Relaxed structures from a DFT study of AlMe2Cl adsorbed on TiN(111), with a full layer of NH in the places of the next N

They can include metastable forms and reference structures, such as a clean host or a free molecule. Learned potentials proposed many of the starting structures, and made any amorphous part.

A slab (H12N48O12Ti48), relaxed in r2SCAN+rVV10 with the first 48 atoms held:
120
Lattice="10.3475 0 0 -5.1737 8.9612 0 0 0 27" pbc="T T F"
O 1.725 0 5
O 6.898 0 5
O -0.862 1.494 5
O 4.311 1.494 5
O 1.725 2.987 5
O 6.898 2.987 5
O -0.862 4.481 5
O 4.311 4.481 5
O -3.449 5.974 5
O 1.725 5.974 5
O -0.862 7.468 5
O 4.311 7.468 5
Ti 3.449 0 5.95
Ti 8.623 0 5.95
Ti 0.862 1.494 5.95
Ti 6.036 1.494 5.95
Ti -1.725 2.987 5.95
Ti 3.449 2.987 5.95
Ti 0.862 4.481 5.95
Ti 6.036 4.481 5.95
Ti -1.725 5.974 5.95
Ti 3.449 5.974 5.95
Ti -4.311 7.468 5.95
Ti 0.862 7.468 5.95
N 0 0 7.17
N 5.174 0 7.17
N 2.587 1.494 7.17
N 7.761 1.494 7.17
N 0 2.987 7.17
N 5.174 2.987 7.17
N -2.587 4.481 7.17
N 2.587 4.481 7.17
N 0 5.974 7.17
N 5.174 5.974 7.17
N -2.587 7.468 7.17
N 2.587 7.468 7.17
Ti 1.725 0 8.389
Ti 6.898 0 8.389
Ti -0.862 1.494 8.389
Ti 4.311 1.494 8.389
Ti 1.725 2.987 8.389
Ti 6.898 2.987 8.389
Ti -0.862 4.481 8.389
Ti 4.311 4.481 8.389
Ti -3.449 5.974 8.389
Ti 1.725 5.974 8.389
Ti -0.862 7.468 8.389
Ti 4.311 7.468 8.389
N 8.622 0.001 9.613
N 0.871 1.495 9.613
N 6.035 1.494 9.611
N -1.72 2.982 9.613
N 3.452 2.99 9.61
N 0.866 4.48 9.609
N 6.034 4.486 9.614
N -1.727 5.972 9.612
N 3.452 5.983 9.61
N -4.312 7.469 9.613
N 0.857 7.464 9.606
N -1.73 8.96 9.612
Ti 0.004 0.012 10.833
Ti 2.606 1.503 10.843
Ti 7.754 1.5 10.83
Ti 0.008 2.99 10.839
Ti 5.18 2.992 10.845
Ti 2.598 4.495 10.816
Ti 7.764 4.465 10.828
Ti -0.004 5.968 10.844
Ti 5.172 5.984 10.847
Ti -2.587 7.459 10.829
Ti 2.566 7.474 10.83
Ti -0.002 8.955 10.827
N -0.863 4.488 12.045
N 1.726 5.969 12.048
N -0.863 7.47 12.049
N 6.911 0 12.05
N -0.866 1.5 12.052
N 4.321 1.488 12.051
N 1.721 2.974 12.05
N 6.905 2.985 12.059
N 4.31 4.476 12.054
N 6.889 5.987 12.055
N 4.307 7.472 12.053
N -3.453 8.959 12.053
Ti 5.989 1.468 13.222
Ti -1.701 3.038 13.251
Ti 3.45 2.987 13.279
Ti 0.868 4.48 13.273
Ti 6.04 4.477 13.288
Ti -1.725 5.983 13.278
Ti 3.443 5.957 13.281
Ti 0.859 7.463 13.282
Ti 3.498 8.897 13.27
Ti -1.722 8.96 13.277
Ti 0.825 1.443 13.37
Ti -4.336 7.516 13.377
N 10.317 0.003 14.288
N 2.594 1.495 14.355
N 0.006 3.003 14.356
N 5.194 2.967 14.358
N -2.584 4.491 14.353
N 2.59 4.473 14.359
N 0.001 5.972 14.35
N 5.17 5.958 14.36
N -2.581 7.465 14.364
N 2.577 7.458 14.35
N 0.001 8.957 14.353
N 7.818 1.579 14.566
H 8.515 1.146 15.177
H 7.112 1.939 15.205
H 2.577 1.466 15.369
H -0.03 3.01 15.37
H 5.072 2.987 15.367
H -2.575 4.484 15.368
H 2.558 4.461 15.372
H -0.001 5.959 15.365
H 5.146 5.969 15.374
H -2.574 7.478 15.379
H 2.606 7.459 15.364
H 0 8.955 15.368

A slab (AlC2ClH18N48O12Ti48), relaxed in rev-vdW-DF2 with the first 48 atoms held:
130
Lattice="10.362 0 0 -5.181 8.9737 0 0 0 31.0434" pbc="T T F"
O 1.727 0 5.007
O 6.908 0 5.007
O -0.863 1.496 5.007
O 4.317 1.496 5.007
O 1.727 2.991 5.007
O 6.908 2.991 5.007
O -0.863 4.487 5.007
O 4.317 4.487 5.007
O -3.454 5.982 5.007
O 1.727 5.982 5.007
O -0.863 7.479 5.007
O 4.317 7.479 5.007
Ti 3.454 0 5.958
Ti 8.635 0 5.958
Ti 0.863 1.496 5.958
Ti 6.045 1.496 5.958
Ti -1.727 2.991 5.958
Ti 3.454 2.991 5.958
Ti 0.863 4.487 5.958
Ti 6.045 4.487 5.958
Ti -1.727 5.982 5.958
Ti 3.454 5.982 5.958
Ti -4.317 7.479 5.958
Ti 0.863 7.479 5.958
N 0 0 7.18
N 5.181 0 7.18
N 2.591 1.496 7.18
N 7.772 1.496 7.18
N 0 2.991 7.18
N 5.181 2.991 7.18
N -2.591 4.487 7.18
N 2.591 4.487 7.18
N 0 5.982 7.18
N 5.181 5.982 7.18
N -2.591 7.479 7.18
N 2.591 7.479 7.18
Ti 1.727 0 8.401
Ti 6.908 0 8.401
Ti -0.863 1.496 8.401
Ti 4.317 1.496 8.401
Ti 1.727 2.991 8.401
Ti 6.908 2.991 8.401
Ti -0.863 4.487 8.401
Ti 4.317 4.487 8.401
Ti -3.454 5.982 8.401
Ti 1.727 5.982 8.401
Ti -0.863 7.479 8.401
Ti 4.317 7.479 8.401
N 8.636 0.003 9.625
N 0.87 1.494 9.622
N 6.045 1.496 9.625
N -1.726 2.99 9.625
N 3.456 2.992 9.624
N 0.866 4.485 9.622
N 6.04 4.493 9.626
N -1.73 5.981 9.624
N 3.455 5.988 9.624
N -4.319 7.481 9.625
N 0.861 7.475 9.623
N -1.728 8.973 9.624
Ti 7.768 1.499 10.85
Ti 0.007 2.984 10.848
Ti 2.596 4.493 10.835
Ti 7.765 4.479 10.844
Ti -2.593 7.476 10.844
Ti 2.582 7.488 10.848
Ti 0 8.972 10.847
Ti 0.002 0.012 10.86
Ti 2.602 1.499 10.852
Ti 5.188 2.995 10.856
Ti -0.005 5.973 10.851
Ti 5.179 5.996 10.859
N 1.724 0 12.072
N 6.92 0.01 12.073
N -0.86 1.495 12.07
N 4.313 1.495 12.062
N 1.724 2.983 12.065
N 6.909 2.988 12.075
N -0.865 4.48 12.059
N 4.317 4.487 12.066
N 1.728 5.981 12.059
N 6.902 5.99 12.07
N -0.861 7.477 12.06
N 4.32 7.494 12.076
Ti -1.681 3.028 13.245
Ti 0.856 1.474 13.345
Ti 6 1.489 13.276
Ti 3.452 2.995 13.297
Ti 0.874 4.492 13.299
Ti 6.049 4.486 13.31
Ti -1.725 5.991 13.289
Ti 3.452 5.981 13.294
Ti 0.872 7.483 13.3
Ti 3.519 8.945 13.296
Ti -1.724 8.971 13.296
Ti -4.324 7.5 13.355
N 2.585 7.477 14.344
N 10.359 0.002 14.435
N 2.598 1.493 14.379
N -0.002 3.007 14.354
N 5.172 2.992 14.376
N 2.589 4.488 14.378
N 7.777 4.471 14.383
N 0.002 5.982 14.369
N 5.176 5.973 14.379
N -2.574 7.468 14.364
N -0.006 8.966 14.376
N 7.678 1.499 14.577
H 7.681 2.364 15.141
H 7.763 0.781 15.323
H 2.611 1.504 15.404
H 0.006 2.967 15.377
H 5.162 2.968 15.4
H 2.585 4.497 15.403
H -2.539 4.59 15.4
H 0.008 5.987 15.394
H 5.142 5.983 15.403
H -2.598 7.475 15.388
H 2.647 7.49 15.375
H 0.021 8.963 15.4
Al 0.126 0.054 16.372
H 1.374 2.385 16.913
H 6.449 6.628 16.878
C 0.477 1.824 17.231
H -0.381 2.52 17.205
C -3.88 7.669 17.242
Cl 3.243 8.56 17.208
H -2.817 7.974 17.276
H 0.624 1.596 18.302
H -4.205 7.635 18.296

A slab (AlC2ClH18N48O12Ti48), relaxed in vdW-DF2 with the first 48 atoms held:
130
Lattice="10.6041 0 0 -5.3021 9.1834 0 0 0 31.7688" pbc="T T F"
O 1.768 0 5.124
O 7.069 0 5.124
O -0.883 1.531 5.124
O 4.418 1.531 5.124
O 1.768 3.061 5.124
O 7.069 3.061 5.124
O -0.883 4.592 5.124
O 4.418 4.592 5.124
O -3.535 6.122 5.124
O 1.768 6.122 5.124
O -0.883 7.653 5.124
O 4.418 7.653 5.124
Ti 3.534 0 6.098
Ti 8.837 0 6.098
Ti 0.883 1.531 6.098
Ti 6.186 1.531 6.098
Ti -1.768 3.061 6.098
Ti 3.534 3.061 6.098
Ti 0.883 4.592 6.098
Ti 6.186 4.592 6.098
Ti -1.768 6.122 6.098
Ti 3.534 6.122 6.098
Ti -4.418 7.653 6.098
Ti 0.883 7.653 6.098
N 0 0 7.348
N 5.302 0 7.348
N 2.651 1.531 7.348
N 7.953 1.531 7.348
N 0 3.061 7.348
N 5.302 3.061 7.348
N -2.651 4.592 7.348
N 2.651 4.592 7.348
N 0 6.122 7.348
N 5.302 6.122 7.348
N -2.651 7.653 7.348
N 2.651 7.653 7.348
Ti 1.768 0 8.597
Ti 7.069 0 8.597
Ti -0.883 1.531 8.597
Ti 4.418 1.531 8.597
Ti 1.768 3.061 8.597
Ti 7.069 3.061 8.597
Ti -0.883 4.592 8.597
Ti 4.418 4.592 8.597
Ti -3.535 6.122 8.597
Ti 1.768 6.122 8.597
Ti -0.883 7.653 8.597
Ti 4.418 7.653 8.597
N 0.89 1.528 9.847
N 6.187 1.53 9.849
N -1.766 3.057 9.848
N 3.536 3.062 9.847
N 0.886 4.589 9.845
N 6.181 4.599 9.849
N -1.771 6.122 9.847
N 3.537 6.129 9.847
N 0.88 7.649 9.847
N -4.421 7.657 9.85
N -1.77 9.182 9.849
N 8.839 0.002 9.851
Ti 0.006 0.016 11.124
Ti 2.663 1.538 11.108
Ti 7.946 1.531 11.101
Ti 0.012 3.048 11.101
Ti 5.311 3.065 11.108
Ti 2.659 4.603 11.08
Ti 7.944 4.579 11.087
Ti -0.008 6.108 11.104
Ti 5.301 6.142 11.117
Ti -2.655 7.647 11.094
Ti 2.64 7.664 11.102
Ti -0.003 9.18 11.097
N 4.416 1.53 12.34
N 1.764 3.053 12.344
N -0.888 4.582 12.333
N 4.416 4.591 12.341
N -3.539 6.129 12.347
N 1.768 6.12 12.336
N -0.881 7.652 12.336
N 1.762 0 12.358
N 7.08 0.012 12.353
N -0.88 1.528 12.358
N 7.07 3.056 12.353
N 4.424 7.67 12.361
Ti -1.715 3.11 13.534
Ti 6.135 1.526 13.592
Ti 3.532 3.068 13.609
Ti 0.9 4.599 13.611
Ti 6.195 4.59 13.622
Ti -1.769 6.133 13.602
Ti 3.533 6.121 13.607
Ti 0.891 7.658 13.617
Ti 3.612 9.145 13.609
Ti -1.767 9.181 13.603
Ti 0.869 1.5 13.694
Ti -4.43 7.682 13.693
N 2.663 1.53 14.692
N -0.002 3.079 14.667
N 5.289 3.067 14.685
N 2.649 4.594 14.691
N 7.959 4.578 14.687
N 0.001 6.12 14.678
N 5.297 6.109 14.691
N -2.633 7.642 14.678
N 2.641 7.647 14.654
N -0.011 9.172 14.686
N 0.003 0.003 14.778
N 7.834 1.521 14.92
H 7.91 2.358 15.506
H 7.856 0.789 15.641
H 2.7 1.543 15.711
H 5.293 3.047 15.705
H -0.017 3.096 15.684
H 2.648 4.598 15.711
H -2.607 4.657 15.704
H 0.004 6.122 15.698
H 5.267 6.091 15.71
H -2.611 7.639 15.696
H 2.681 7.643 15.677
H 0.008 9.173 15.707
Al 0.1 0.032 16.767
H 6.512 6.801 17.226
H 1.399 2.326 17.264
H -0.337 2.528 17.548
C 0.492 1.811 17.603
C -4.028 7.825 17.607
H -2.966 8.109 17.608
Cl 3.319 8.747 17.596
H 0.633 1.612 18.673
H -4.321 7.781 18.663
